Relaxed surfaces of CaRhIr (P4122)

Miller indices refer to the conventional cell with roughly a = 5.3 Å, c = 7.5 Å. A slab's termination, or an adsorbate's site, needn't be the most stable one. Unless it was free, the lattice is the bulk crystal's, which may come from another functional.

A (101) slab (24 Ca, 24 Ir and 24 Rh atoms, net moment 1.1 μB), relaxed in r2SCAN:
72
Lattice="9.1963 0 0 0 10.6479 0 0 0 28.0432" pbc="T T F"
Rh 3.009 1.41 7.631
Ir 7.632 9.202 7.688
Ca 1.584 9.339 8.038
Ca 6.202 1.347 8.059
Ca 1.422 4.067 8.136
Ca 6.024 6.623 8.117
Ir 8.538 7.896 9.544
Rh 3.836 0.021 9.638
Rh 8.472 0.001 9.64
Ir 1.446 1.37 9.57
Ir 3.86 2.725 9.559
Rh 6.02 9.311 9.584
Rh 3.753 5.323 9.731
Rh 8.364 5.287 9.724
Ir 8.4 2.692 9.781
Rh 6.142 3.938 9.752
Ir 1.561 6.728 9.756
Ir 3.755 7.969 9.796
Ca 6.089 1.302 11.307
Ca 1.514 3.985 11.35
Ca 6.125 6.637 11.315
Ca 1.491 9.349 11.349
Rh 9.118 1.372 11.846
Ir 4.603 3.979 11.855
Rh 9.172 6.656 11.858
Ir 4.544 9.221 11.852
Ca 3.026 1.336 12.307
Ca 7.642 9.319 12.324
Ca 7.643 4.016 12.458
Ca 3.009 6.633 12.459
Rh 5.33 0.019 13.989
Ir 7.634 1.379 14.015
Ir 5.346 2.635 13.963
Rh 3.024 3.982 14.015
Rh 5.317 5.339 13.981
Ir 7.626 6.703 14.028
Ir 5.342 7.959 13.959
Rh 3.04 9.306 14.028
Rh 0.747 0.015 14.062
Ir 0.722 2.635 14.084
Rh 0.734 5.343 14.055
Ir 0.718 7.959 14.08
Ca 3.055 1.309 15.584
Ca 7.617 9.34 15.585
Ca 7.618 3.995 15.719
Ca 3.038 6.66 15.736
Rh 6.088 1.332 16.185
Ir 1.52 3.897 16.191
Rh 6.142 6.696 16.198
Ir 1.461 9.303 16.188
Ca 9.135 1.313 16.729
Ca 4.573 4.025 16.694
Ca 9.171 6.626 16.736
Ca 4.55 9.309 16.693
Ir 2.309 2.645 18.247
Rh 2.311 -0.001 18.313
Ir 4.502 1.404 18.287
Ir 6.86 8.016 18.262
Rh 9.118 9.262 18.291
Rh 6.897 10.611 18.319
Rh 2.228 5.345 18.405
Rh 6.788 5.325 18.403
Ir 6.722 2.572 18.499
Rh 0.044 3.987 18.459
Ir 4.618 6.694 18.473
Ir 2.204 8.049 18.485
Ca 0.04 1.299 19.927
Ca 4.642 9.391 19.907
Ca 4.48 4.015 20.005
Ca 9.058 6.671 19.984
Ir 7.628 3.878 20.355
Rh 3.055 6.734 20.412

A (101) slab (12 Ca, 12 Ir and 12 Rh atoms, net moment 5 μB), relaxed in r2SCAN with the first 12 atoms held:
36
Lattice="5.324 0 0 0 9.1963 0 0 0 27.5095" pbc="T T F"
Ir 1.373 4.573 11.851
Rh 3.967 9.171 11.851
Ca 4.004 3.032 12.403
Ca 1.32 7.643 12.385
Rh 0 0.718 14.042
Rh 1.357 3.032 14.022
Rh 0 5.346 14.001
Ir 2.662 5.355 13.988
Ir 3.951 7.63 14.022
Ir 2.662 0.709 14.056
Ca 4.004 3.032 15.641
Ca 1.32 7.618 15.658
Rh 3.945 3.059 7.644
Ir 1.388 7.665 7.716
Ca 1.292 1.526 7.945
Ca 4.007 6.106 7.97
Ir 3.949 1.497 9.615
Rh 0.039 3.798 9.625
Rh 1.357 6.045 9.637
Ir 2.718 8.479 9.62
Rh 5.289 8.464 9.636
Ir 2.609 3.793 9.654
Ca 1.322 1.511 11.292
Ca 4.008 6.099 11.275
Ir 1.378 1.485 16.217
Rh 3.963 6.099 16.225
Ca 1.315 4.56 16.66
Ca 4.013 9.151 16.691
Ir 2.677 2.298 18.306
Rh 5.307 2.28 18.346
Ir 3.938 4.528 18.331
Ir 2.63 6.846 18.334
Rh 1.372 9.128 18.349
Rh 0.03 6.837 18.362
Ca 1.303 4.556 19.856
Ca 3.99 9.143 19.851

A (001) slab (16 Ca, 16 Ir and 16 Rh atoms, net moment 5.1 μB), relaxed in r2SCAN:
48
Lattice="5.324 0 0 0 10.6479 0 0 0 30.017" pbc="T T F"
Rh 5.213 9.291 7.676
Ir 2.648 9.289 7.79
Ca 4.009 1.347 8.301
Ca 4.017 6.648 8.274
Rh 1.333 0.146 9.336
Rh 1.368 5.214 9.433
Ir 1.351 7.826 9.354
Ir 1.377 2.749 9.516
Ca 3.997 9.335 10.326
Ca 4.01 4.027 10.434
Rh 5.28 1.345 11.198
Ir 2.715 1.407 11.221
Ir 2.695 6.687 11.231
Rh 5.287 6.679 11.194
Ca 1.315 4.004 12.238
Ca 1.313 9.337 12.155
Rh 3.969 0.013 13.136
Ir 3.919 7.973 13.114
Ir 3.932 2.634 13.193
Rh 3.965 5.325 13.165
Ca 1.303 6.646 14.039
Ca 1.316 1.304 14.058
Ir 2.664 3.932 15.033
Rh 0.005 3.972 15.026
Ir 2.66 9.255 14.984
Rh 5.319 9.296 14.991
Ca 4.021 1.322 15.978
Ca 4.008 6.628 15.959
Ir 1.392 7.958 16.824
Rh 1.359 0.001 16.852
Ir 1.405 2.649 16.903
Rh 1.355 5.337 16.881
Ca 4.009 9.328 17.779
Ca 4.011 4.013 17.862
Rh 0.037 1.355 18.823
Ir 2.629 1.363 18.786
Rh 0.044 6.669 18.819
Ir 2.609 6.731 18.796
Ca 1.314 9.351 19.583
Ca 1.327 4.011 19.691
Ir 3.947 8.073 20.501
Rh 3.956 10.538 20.584
Ir 3.973 2.502 20.663
Rh 3.991 5.47 20.681
Ca 1.307 1.324 21.743
Ca 1.315 6.671 21.716
Ir 2.676 3.965 22.227
Rh 0.111 3.967 22.341

A (110) slab (12 Ca, 12 Ir and 12 Rh atoms, net moment 3 μB), relaxed in r2SCAN:
36
Lattice="7.4985 0 0 0 7.5292 0 0 0 26.3449" pbc="T T F"
Ca 2.812 0 7.558
Ir 0.011 0.801 8.638
Rh 1.962 2.773 8.559
Rh 3.662 4.756 8.559
Ir 5.613 6.728 8.638
Ca 4.867 2.091 9.253
Ca 0.757 5.438 9.253
Ir 1.911 0.865 10.333
Ir 3.713 6.665 10.333
Rh 0.034 2.782 10.412
Rh 5.59 4.747 10.412
Ca 6.561 0 11.343
Ca 2.812 3.765 11.295
Rh 3.811 1.028 12.148
Rh 1.813 6.501 12.148
Ir 5.578 2.818 12.159
Ir 0.046 4.711 12.159
Ca 0.937 1.875 13.172
Ca 4.687 5.654 13.172
Rh 5.562 1.028 14.197
Ir 3.795 2.818 14.186
Ir 1.829 4.711 14.186
Rh 0.062 6.501 14.197
Ca 2.812 0 15.002
Ca 6.561 3.765 15.05
Rh 1.841 2.782 15.933
Rh 3.783 4.747 15.933
Ir 7.462 0.865 16.012
Ir 5.66 6.665 16.012
Ca 4.506 2.091 17.092
Ca 1.118 5.438 17.092
Ir 1.863 0.801 17.707
Ir 3.76 6.728 17.707
Rh 7.411 2.773 17.786
Rh 5.711 4.756 17.786
Ca 6.561 0 18.787

A (211) slab (20 Ca, 20 Ir and 20 Rh atoms, net moment 0.7 μB), relaxed in r2SCAN with the first 18 atoms held:
60
Lattice="9.1963 0 0 -3.032 10.1845 0 0 0 26.3092" pbc="T T F"
Ca 7.643 0.227 11.157
Ca 6.139 5.346 11.167
Rh 1.529 3.932 11.991
Ir 0.013 9.059 12.049
Ca 6.114 2.556 12.878
Ca 4.611 7.652 12.85
Ir -0.013 2.073 13.112
Rh 3.842 4.659 13.137
Ir -2.262 9.762 13.13
Rh -0.785 4.623 13.159
Rh -1.529 7.201 13.17
Ir 2.288 9.704 13.165
Ca 3.057 1.646 13.436
Ca 1.528 6.711 13.427
Rh 7.643 0.231 14.261
Ir 6.127 5.359 14.318
Ca 1.529 3.951 15.119
Ca 0 9.039 15.147
Ir 0 6.298 7.783
Ca 4.838 4.969 8.16
Ca 3.189 9.987 8.2
Rh 3.89 1.898 8.623
Rh 8.427 1.751 8.744
Rh 7.736 4.419 8.746
Ir 2.169 6.912 8.736
Ir 6.986 7.02 8.729
Ca 1.469 3.876 8.766
Ca -0.105 9.088 8.782
Ir 6.061 9.509 8.772
Rh 4.539 7.601 9.53
Ir 6.116 2.576 9.698
Ca 1.551 1.189 10.634
Ca 0.001 6.253 10.681
Rh 4.577 0.676 10.822
Ir 3.868 3.32 10.767
Ir 3.086 5.718 10.791
Ir -0.762 3.204 10.917
Rh -2.24 8.387 10.918
Rh 2.272 8.37 10.852
Rh 0.731 0.968 15.388
Ir -0.827 5.987 15.399
Ir 3.073 8.586 15.449
Rh 5.354 0.877 15.47
Rh 4.569 3.547 15.465
Ir 3.872 6.047 15.461
Ca 7.62 2.997 15.625
Ca 6.137 8.134 15.644
Rh 1.543 6.725 16.638
Ir 3.082 1.655 16.794
Ca 7.768 0.242 17.518
Ir 0.697 2.37 17.52
Ir -0.095 4.809 17.504
Ca 6.181 5.408 17.535
Ir 5.429 2.352 17.553
Rh 3.818 7.41 17.637
Rh -0.753 7.465 17.561
Rh -1.457 9.924 17.563
Ca 2.847 4.368 18.102
Ca 1.436 9.475 18.082
Rh 7.592 2.997 18.603

A (100) slab (8 Ca, 8 Ir and 8 Rh atoms, net moment 0.7 μB), relaxed in r2SCAN:
24
Lattice="5.324 0 0 0 7.4985 0 0 0 25.6679" pbc="T T F"
Rh 3.925 4.044 7.621
Ca 4.024 0.757 8.806
Ca 1.302 2.905 8.754
Rh 0.059 5.557 8.953
Ir 2.554 5.573 9.029
Ir 1.42 0.015 10.161
Ir 3.952 3.686 10.172
Ir 2.612 1.919 11.398
Rh 0.025 1.917 11.453
Ca 4.022 6.518 11.521
Ca 1.323 4.667 11.587
Rh 1.352 7.432 12.771
Rh 3.972 3.683 12.897
Ca 4.001 0.918 14.081
Ca 1.302 2.769 14.147
Rh 5.299 5.667 14.215
Ir 2.712 5.669 14.27
Ir 3.904 3.764 15.507
Ir 1.372 7.435 15.496
Ir 2.77 1.823 16.638
Rh 5.265 1.808 16.715
Ca 1.3 4.506 16.862
Ca 4.022 6.655 16.914
Rh 1.399 0.295 18.047

A (103) slab (20 Ca, 20 Ir and 20 Rh atoms, net moment 1.7 μB), relaxed in r2SCAN with the first 18 atoms held:
60
Lattice="5.324 0 0 0 17.6445 0 0 0 26.3328" pbc="T T F"
Ca 1.32 3.187 11.191
Ca 4.004 12.029 11.182
Rh 1.357 8.006 12.035
Ir 3.951 16.828 12.035
Ca 4.004 3.983 12.888
Ca 1.32 12.825 12.879
Ir 2.662 10.045 13.149
Ir 2.662 1.148 13.184
Rh 0 1.162 13.177
Ir 1.373 5.596 13.166
Rh 0 10.031 13.156
Rh 3.967 14.419 13.166
Ca 4.004 7.209 13.445
Ca 1.32 16.012 13.454
Rh 1.357 3.187 14.298
Ir 3.951 12.009 14.298
Ca 1.32 8.006 15.141
Ca 4.004 16.808 15.151
Rh 1.397 17.63 7.699
Ca 1.27 4.568 8.21
Ca 4.003 13.544 8.22
Rh 3.956 6.378 8.674
Ir 2.632 1.948 8.813
Rh 0.034 1.962 8.79
Ca 1.351 8.098 8.809
Rh 5.229 10.836 8.78
Ir 1.389 15.385 8.769
Ca 4.027 16.961 8.784
Ir 2.72 10.846 8.853
Ir 3.91 4.035 9.606
Rh 1.343 12.868 9.617
Ca 4.016 8.776 10.667
Ca 1.312 17.628 10.691
Rh 0.019 5.992 10.821
Rh 5.285 14.829 10.821
Ir 2.739 14.869 10.831
Rh 3.969 1.551 10.934
Ir 2.611 5.95 10.867
Ir 1.367 10.367 10.935
Ir 1.363 0.82 15.375
Ir 2.596 5.238 15.446
Rh 3.974 9.64 15.42
Rh 0.023 5.227 15.477
Ir 2.706 13.949 15.497
Rh 5.299 13.986 15.5
Ca 4.006 2.401 15.637
Ca 1.304 11.208 15.687
Ir 3.957 7.122 16.682
Rh 1.376 15.976 16.677
Ir 2.618 0.469 17.539
Ca 1.303 3.141 17.456
Ir 2.602 9.097 17.517
Rh 0.043 0.445 17.591
Rh 3.938 4.623 17.59
Rh 0.084 9.12 17.586
Ca 3.982 11.878 17.569
Ir 1.387 13.616 17.626
Ca 1.297 6.481 18.13
Ca 4.01 15.443 18.098
Ir 3.942 2.302 18.538

A (102) slab (16 Ca, 16 Ir and 16 Rh atoms, net moment 2.8 μB), relaxed in r2SCAN with the first 16 atoms held:
48
Lattice="5.324 0 0 0 13.0233 0 0 0 27.2943" pbc="T T F"
Ca 4.004 0.504 12.121
Ir 1.373 2.141 12.114
Ca 4.004 3.778 12.108
Ir 3.951 8.653 12.114
Rh 0 10.799 12.896
Ir 2.662 10.786 12.905
Ca 1.32 4.857 13.641
Rh 3.967 6.476 13.647
Rh 1.357 12.988 13.647
Ca 1.32 8.095 13.654
Rh 0 2.153 14.399
Ir 2.662 2.166 14.39
Ir 3.951 4.3 15.18
Ca 4.004 9.174 15.186
Ir 1.373 10.811 15.18
Ca 4.004 12.448 15.174
Ca 1.281 0.629 7.499
Rh 3.96 2.086 7.633
Rh 0.072 10.95 8.388
Ir 2.565 10.986 8.463
Ca 3.973 4.712 8.932
Ca 3.969 8.261 8.873
Ir 3.931 13.011 9.004
Ir 1.387 6.509 9.146
Rh 0.028 2.139 9.789
Ir 2.599 2.092 9.833
Rh 1.331 4.322 10.499
Ca 1.294 9.203 10.61
Rh 3.966 10.806 10.621
Ca 1.299 12.463 10.637
Ir 2.717 6.534 11.274
Rh 5.28 6.484 11.286
Ir 2.741 6.437 16.034
Rh 5.295 6.479 16.031
Ca 1.292 0.525 16.638
Ca 1.313 3.727 16.643
Rh 3.96 2.118 16.663
Rh 1.357 8.627 16.946
Ir 2.677 10.848 17.401
Rh 5.287 10.815 17.434
Ir 1.393 6.273 18.153
Ir 3.876 12.922 18.21
Ca 4.026 4.717 18.38
Ca 4 8.239 18.374
Rh 0.007 2.088 18.914
Ir 2.666 2.081 18.868
Rh 1.394 4.202 19.56
Ca 1.241 12.464 19.626

A (210) slab (20 Ca, 20 Ir and 20 Rh atoms, net moment 2.7 μB), relaxed in r2SCAN:
60
Lattice="7.4985 0 0 0 11.9047 0 0 0 26.879" pbc="T T F"
Rh 5.43 0.665 7.694
Ca 2.68 11.546 7.955
Ca 4.728 5.437 8.067
Rh 3.83 8.48 8.123
Ir 3.786 2.417 8.258
Ir 1.966 4.195 8.774
Ir 5.509 10.245 8.812
Ca 6.758 2.849 9.106
Ca 0.77 8.81 9.076
Rh 0.101 5.783 9.336
Ir 7.397 11.794 9.375
Rh 5.679 7.73 9.788
Rh 1.911 1.779 9.936
Ca 2.85 6.603 10.447
Ir 3.628 9.593 10.401
Rh 3.799 3.638 10.53
Ca 4.655 0.628 10.558
Ir 1.858 11.242 10.883
Ir 5.712 5.304 11.052
Rh 7.46 1.186 11.618
Ir 7.488 7.08 11.645
Ca 0.979 4.12 11.681
Ca 6.537 10.086 11.659
Rh 5.711 2.985 12.214
Rh 1.876 8.911 12.261
Ir 3.738 4.853 12.799
Ca 2.814 1.786 12.858
Ca 4.709 7.747 12.857
Rh 3.714 10.686 12.887
Ir 1.903 6.541 13.336
Ir 5.652 0.602 13.543
Ca 6.563 5.356 14.021
Rh 7.464 8.361 13.992
Ca 0.96 11.301 14.022
Ir 7.487 2.29 14.08
Rh 5.626 10.137 14.618
Rh 1.962 4.158 14.665
Ir 3.739 0.063 15.234
Ca 4.729 3.023 15.198
Ca 2.788 8.962 15.22
Rh 3.71 5.956 15.261
Ir 1.963 1.839 15.827
Ir 5.607 7.805 15.996
Rh 0.05 3.504 16.349
Ca 0.905 6.515 16.321
Ca 6.599 0.54 16.432
Ir 7.377 9.455 16.478
Rh 5.66 5.364 16.943
Rh 1.93 11.318 17.091
Rh 3.851 1.359 17.543
Ir 3.647 7.254 17.504
Ca 3.009 4.294 17.773
Ca 4.52 10.238 17.803
Ir 5.715 2.948 18.105
Ir 1.759 8.802 18.067
Ir 0.037 4.726 18.621
Ca 0.979 1.706 18.812
Rh 0.081 10.568 18.756
Ca 6.429 7.502 18.924
Rh 1.68 6.477 19.185
